Relaxed surfaces of HfTa3C4 (R-3m)

Miller indices refer to the conventional cell with roughly a = 3.2 Å, c = 31.2 Å. A slab's termination, or an adsorbate's site, needn't be the most stable one. Unless it was free, the lattice is the bulk crystal's, which may come from another functional.

A (01-18) slab (16 C, 4 Hf and 12 Ta atoms), relaxed in r2SCAN:
32
Lattice="3.1835 0 0 0 12.736 0 0 0 21.8347" pbc="T T F"
C 0 3.103 7.47
C 0 6.459 7.514
C 0 9.572 7.536
C 0 12.71 7.519
Hf 1.592 4.787 7.56
Ta 1.592 1.544 7.664
Ta 1.592 8.009 7.711
Ta 1.592 11.143 7.721
C 1.592 1.546 9.722
C 1.592 4.826 9.739
C 1.592 7.982 9.748
Hf 0 3.206 9.821
C 1.592 11.132 9.768
Ta 0 12.698 9.85
Ta 0 6.377 9.857
Ta 0 9.569 9.881
Hf 1.592 1.576 12.014
Ta 1.592 4.821 11.985
Ta 1.592 7.949 11.954
Ta 1.592 11.141 11.977
C 0 3.236 12.113
C 0 6.387 12.067
C 0 9.537 12.087
C 0 12.692 12.096
Ta 0 6.375 14.114
Ta 0 9.51 14.124
Ta 0 3.238 14.171
C 1.592 4.809 14.316
C 1.592 7.947 14.299
C 1.592 11.059 14.32
Hf 0 12.731 14.275
C 1.592 1.679 14.365

A (01-18) slab with O added as an adsorbate (32 C, 8 Hf, 1 O and 24 Ta atoms), relaxed in r2SCAN with the first 32 atoms held:
65
Lattice="6.367 0 0 0 12.736 0 0 0 21.8347" pbc="T T F"
C 0 3.103 6.22
C 3.183 3.103 6.22
Hf 1.592 4.787 6.31
Hf 4.775 4.787 6.31
C 0 6.459 6.264
C 3.183 6.459 6.264
C 0 9.572 6.286
C 3.183 9.572 6.286
C 0 12.71 6.269
C 3.183 12.71 6.269
Ta 1.592 1.544 6.414
Ta 4.775 1.544 6.414
Ta 1.592 8.009 6.461
Ta 4.775 8.009 6.461
Ta 1.592 11.143 6.471
Ta 4.775 11.143 6.471
C 1.592 1.546 8.472
C 4.775 1.546 8.472
C 1.592 4.826 8.489
C 4.775 4.826 8.489
C 1.592 7.982 8.498
C 4.775 7.982 8.498
C 1.592 11.132 8.518
C 4.775 11.132 8.518
Hf 0 3.206 8.571
Hf 3.183 3.206 8.571
Ta 0 6.377 8.607
Ta 3.183 6.377 8.607
Ta 0 9.569 8.631
Ta 3.183 9.569 8.631
Ta 0 12.698 8.6
Ta 3.183 12.698 8.6
Ta 1.548 4.859 10.747
Ta 4.819 4.859 10.747
Ta 1.545 7.917 10.717
Ta 4.822 7.917 10.717
Ta 1.587 11.143 10.725
Ta 4.78 11.143 10.725
Hf 1.589 1.581 10.763
Hf 4.778 1.581 10.763
C 0 6.386 10.836
C 3.183 6.393 10.821
C 0 9.538 10.835
C 3.183 9.53 10.833
C 0 12.699 10.844
C 3.183 12.692 10.838
C 0 3.245 10.859
C 3.183 3.248 10.864
Ta 0 3.245 12.925
Ta 3.183 3.243 12.91
Ta 3.183 6.384 12.884
Ta 0 9.511 12.877
Ta 3.183 9.515 12.864
Hf 0 -0.001 13.027
C 1.603 7.961 13.034
C 4.764 7.961 13.034
Hf 3.183 12.733 13.02
C 1.592 1.686 13.106
C 4.775 1.686 13.106
C 1.605 4.805 13.051
C 4.762 4.805 13.051
C 1.593 11.065 13.061
C 4.774 11.065 13.061
Ta 0 6.392 13.493
O 0 6.405 15.221

A (01-18) slab with O added as an adsorbate (32 C, 8 Hf, 1 O and 24 Ta atoms), relaxed in r2SCAN with the first 32 atoms held:
65
Lattice="6.367 0 0 0 12.736 0 0 0 21.8347" pbc="T T F"
C 0 3.103 6.22
C 3.183 3.103 6.22
Hf 1.592 4.787 6.31
Hf 4.775 4.787 6.31
C 0 6.459 6.264
C 3.183 6.459 6.264
C 0 9.572 6.286
C 3.183 9.572 6.286
C 0 12.71 6.269
C 3.183 12.71 6.269
Ta 1.592 1.544 6.414
Ta 4.775 1.544 6.414
Ta 1.592 8.009 6.461
Ta 4.775 8.009 6.461
Ta 1.592 11.143 6.471
Ta 4.775 11.143 6.471
C 1.592 1.546 8.472
C 4.775 1.546 8.472
C 1.592 4.826 8.489
C 4.775 4.826 8.489
C 1.592 7.982 8.498
C 4.775 7.982 8.498
C 1.592 11.132 8.518
C 4.775 11.132 8.518
Hf 0 3.206 8.571
Hf 3.183 3.206 8.571
Ta 0 6.377 8.607
Ta 3.183 6.377 8.607
Ta 0 9.569 8.631
Ta 3.183 9.569 8.631
Ta 0 12.698 8.6
Ta 3.183 12.698 8.6
Ta 1.592 4.817 10.728
Ta 4.775 4.818 10.731
Ta 1.592 7.959 10.693
Ta 4.775 7.958 10.688
Ta 1.592 11.149 10.735
Ta 4.775 11.146 10.724
Hf 1.592 1.558 10.807
Hf 4.775 1.564 10.773
C 3.186 6.39 10.808
C 6.365 6.39 10.808
C 3.185 9.534 10.823
C 6.366 9.534 10.823
C 0.002 3.24 10.854
C 3.181 3.24 10.854
C 3.188 12.69 10.851
C 6.362 12.69 10.851
Ta 3.217 3.307 12.907
Ta 6.334 3.307 12.907
Ta 0.003 6.395 12.856
Ta 3.181 6.395 12.856
Ta 0.003 9.499 12.859
Ta 3.18 9.499 12.859
C 1.592 7.953 13.039
C 1.592 11.014 13.005
C 4.776 1.703 13.145
C 1.592 4.837 13.057
C 4.776 4.835 13.088
C 4.775 7.956 13.057
C 4.775 11.077 13.074
Hf 0.005 12.711 13.084
Hf 3.18 12.711 13.083
C 1.592 1.748 13.203
O 1.592 0.813 14.304

A (01-18) slab (32 C, 8 Hf and 24 Ta atoms), relaxed in r2SCAN with the first 32 atoms held:
64
Lattice="6.367 0 0 0 12.736 0 0 0 21.8347" pbc="T T F"
C 0 3.103 6.22
C 3.183 3.103 6.22
Hf 1.592 4.787 6.31
Hf 4.775 4.787 6.31
C 0 6.459 6.264
C 3.183 6.459 6.264
C 0 9.572 6.286
C 3.183 9.572 6.286
C 0 12.71 6.269
C 3.183 12.71 6.269
Ta 1.592 1.544 6.414
Ta 4.775 1.544 6.414
Ta 1.592 8.009 6.461
Ta 4.775 8.009 6.461
Ta 1.592 11.143 6.471
Ta 4.775 11.143 6.471
C 1.592 1.546 8.472
C 4.775 1.546 8.472
C 1.592 4.826 8.489
C 4.775 4.826 8.489
C 1.592 7.982 8.498
C 4.775 7.982 8.498
C 1.592 11.132 8.518
C 4.775 11.132 8.518
Hf 0 3.206 8.571
Hf 3.183 3.206 8.571
Ta 0 6.377 8.607
Ta 3.183 6.377 8.607
Ta 0 9.569 8.631
Ta 3.183 9.569 8.631
Ta 0 12.698 8.6
Ta 3.183 12.698 8.6
Ta 1.592 4.817 10.733
Ta 4.775 4.817 10.733
Ta 1.592 7.958 10.698
Ta 4.775 7.958 10.698
Ta 1.592 11.145 10.726
Ta 4.775 11.145 10.726
Hf 1.592 1.579 10.763
Hf 4.775 1.579 10.763
C 0 6.39 10.811
C 3.183 6.39 10.811
C 0 9.539 10.832
C 3.183 9.539 10.832
C 0 12.695 10.842
C 3.183 12.695 10.842
C 0 3.24 10.856
C 3.183 3.24 10.857
Ta 0 3.243 12.917
Ta 3.183 3.242 12.918
Ta 0 6.379 12.859
Ta 3.183 6.38 12.859
Ta 0 9.511 12.87
Ta 3.183 9.511 12.87
Hf 0 12.734 13.023
Hf 3.183 12.734 13.023
C 1.592 1.682 13.114
C 4.775 1.682 13.114
C 1.592 4.813 13.065
C 4.775 4.813 13.065
C 1.591 7.948 13.053
C 4.776 7.948 13.053
C 1.592 11.062 13.069
C 4.775 11.062 13.069
